Relaxed crystal structures

Li3Cu4Si2 (P-3m1), relaxed in r2SCAN:
{"group": "P-3m1", "cell": {"a": 4.019, "c": 7.608}, "sites": [["Li", "1a", 0, 0, 0], ["Li", "2d", "1/3", "2/3", 0.4396], ["Cu", "2c", 0, 0, 0.3209], ["Cu", "2d", "1/3", "2/3", 0.1125], ["Si", "2d", "1/3", "2/3", 0.7836]]}

Li2Mg6Cu (P-3m1), relaxed in r2SCAN:
{"group": "P-3m1", "cell": {"a": 4.784, "c": 8.774}, "sites": [["Li", "2d", "1/3", "2/3", 0.2216], ["Mg", "2c", 0, 0, 0.3084], ["Mg", "2d", "1/3", "2/3", 0.5537], ["Mg", "2d", "1/3", "2/3", 0.9055], ["Cu", "1a", 0, 0, 0]]}

Li2Mg6Cu (P-62m), relaxed in r2SCAN:
{"group": "P-62m", "cell": {"a": 8.156, "c": 3.104}, "sites": [["Mg", "3g", 0.2743, 0, 0.5], ["Mg", "3f", 0.6297, 0, 0], ["Cu", "1a", 0, 0, 0], ["Li", "2d", "1/3", "2/3", 0.5]]}

Li5Bi (P-3m1), relaxed in r2SCAN:
{"group": "P-3m1", "cell": {"a": 4.689, "c": 5.919}, "sites": [["Li", "1a", 0, 0, 0], ["Li", "2d", "1/3", "2/3", 0.2419], ["Li", "2d", "1/3", "2/3", 0.7143], ["Bi", "1b", 0, 0, 0.5]]}

Li5Bi (R-3m), relaxed in r2SCAN:
{"group": "R-3m", "cell": {"a": 4.713, "c": 36.342}, "sites": [["Li", "3a", 0, 0, 0], ["Li", "3b", 0, 0, 0.5], ["Li", "6c", 0, 0, 0.3559], ["Li", "6c", 0, 0, 0.091], ["Li", "6c", 0, 0, 0.4254], ["Li", "6c", 0, 0, 0.1939], ["Bi", "6c", 0, 0, 0.2779]]}

Li5Hg6Ga (Cmmm), relaxed in r2SCAN:
{"group": "Cmmm", "cell": {"a": 4.672, "b": 14.134, "c": 6.673}, "sites": [["Li", "2a", 0, 0, 0], ["Li", "4i", 0, 0.3314, 0], ["Li", "4j", 0, 0.3392, 0.5], ["Hg", "4l", 0, 0.5, 0.237], ["Hg", "8n", 0, 0.1726, 0.2508], ["Ga", "2d", 0, 0, 0.5]]}

Li4MgSi (P6/mmm), relaxed in r2SCAN:
{"group": "P6/mmm", "cell": {"a": 4.479, "c": 5.532}, "sites": [["Li", "4h", "1/3", "2/3", 0.2844], ["Mg", "1a", 0, 0, 0], ["Si", "1b", 0, 0, 0.5]]}

Li4MgSi (P-3m1), relaxed in r2SCAN:
{"group": "P-3m1", "cell": {"a": 4.578, "c": 10.939}, "sites": [["Mg", "2d", "1/3", "2/3", 0.0634], ["Si", "2d", "1/3", "2/3", 0.3081], ["Li", "2d", "1/3", "2/3", 0.5502], ["Li", "2d", "1/3", "2/3", 0.7787], ["Li", "2c", 0, 0, 0.1419], ["Li", "2c", 0, 0, 0.3643]]}

Li4ZnSi (P6/mmm), relaxed in r2SCAN:
{"group": "P6/mmm", "cell": {"a": 4.37, "c": 5.109}, "sites": [["Li", "4h", "1/3", "2/3", 0.2646], ["Zn", "1a", 0, 0, 0], ["Si", "1b", 0, 0, 0.5]]}

Li4ZnSi (P-3m1), relaxed in r2SCAN:
{"group": "P-3m1", "cell": {"a": 4.394, "c": 10.3}, "sites": [["Zn", "2d", "1/3", "2/3", 0.0539], ["Si", "2d", "1/3", "2/3", 0.2963], ["Li", "2d", "1/3", "2/3", 0.5566], ["Li", "2d", "1/3", "2/3", 0.7999], ["Li", "2c", 0, 0, 0.1262], ["Li", "2c", 0, 0, 0.3608]]}
